Relaxed structures: In0.9375Al0.0625As0.875Sb0.125/In0.8125Al0.1875As0.6875Sb0.3125 on GaSb(001)

Each layer is strained to the substrate's lattice, and an alloy is one quasirandom cell.

A superlattice of the two layers (Al6As40In42Sb8), relaxed in r2SCAN:
96
Lattice="8.6394 0 0 0 8.6394 0 0 0 36.8903" pbc="T T T"
In 8.608 8.599 0.704
In 4.332 4.342 0.761
In 8.615 4.351 0.769
In 4.338 8.612 0.756
As 2.14 8.608 2.231
As 2.165 4.346 2.286
As 6.463 4.329 2.326
As 6.487 8.628 2.259
In 2.165 2.135 3.771
In 6.47 2.121 3.79
In 2.175 6.501 3.833
In 6.455 6.517 3.821
As 4.321 2.034 5.333
As 8.633 2.141 5.294
As 8.623 6.5 5.318
As 4.326 6.597 5.401
In 4.389 4.289 6.746
Al 4.323 0.026 6.822
In 8.547 4.316 6.785
In 0.001 0.006 6.863
As 2.284 0.037 8.271
As 6.359 0.026 8.27
Sb 2.165 4.305 8.389
As 6.452 4.295 8.374
In 6.379 6.511 9.823
In 6.458 2.126 9.913
In 2.282 6.615 9.909
In 2.179 2.046 10
As 4.34 2.137 11.506
As 8.621 2.105 11.483
As 4.35 6.503 11.514
Sb 8.63 6.527 11.477
In 4.322 4.311 13.016
In 4.336 0.009 13.061
In 0.01 4.227 13.06
In 8.634 0.086 13.177
As 2.207 0.032 14.647
As 6.443 0.023 14.634
As 2.18 4.29 14.584
As 6.473 4.3 14.567
In 6.448 2.173 16.142
In 2.191 6.458 16.114
In 6.464 6.47 16.093
In 2.21 2.186 16.2
As 8.616 2.141 17.64
As 8.635 6.5 17.585
As 4.342 6.39 17.684
As 4.366 2.25 17.771
Al 4.437 4.349 19.105
In 8.537 4.343 19.087
In 4.347 8.609 19.192
In 8.619 8.617 19.175
Sb 2.243 4.313 20.592
As 6.39 4.437 20.635
As 2.155 0.004 20.682
As 6.489 8.535 20.755
In 6.463 2.199 22.111
Al 6.471 6.455 22.135
In 2.152 6.539 22.245
In 2.162 2.097 22.273
As 4.452 6.468 23.591
As 8.497 6.459 23.62
As 4.374 2.168 23.713
As 8.574 2.173 23.703
In 4.448 8.599 25.138
In 8.593 4.333 25.239
In 4.364 4.356 25.204
In 8.497 8.619 25.18
Sb 2.183 0.019 26.742
As 2.18 4.305 26.705
As 6.459 4.395 26.827
As 6.441 8.565 26.838
Al 6.449 6.483 28.181
In 6.398 2.158 28.309
In 2.183 6.37 28.318
In 2.29 2.276 28.413
Sb 8.505 6.491 29.834
Sb 4.455 6.392 29.924
Sb 8.618 2.151 29.973
As 4.396 2.25 30.051
Al 4.484 4.255 31.51
In 4.354 0.044 31.566
In 8.461 4.368 31.605
In 8.604 8.59 31.67
Sb 2.258 4.32 32.965
As 2.182 8.635 33.098
As 6.339 4.403 33.165
As 6.45 8.545 33.215
In 6.452 2.164 34.633
Al 6.432 6.469 34.61
In 2.159 2.113 34.657
In 2.182 6.521 34.658
As 8.517 6.456 36.017
As 8.622 2.172 36.147
As 4.424 6.483 36.087
As 4.312 2.151 36.177
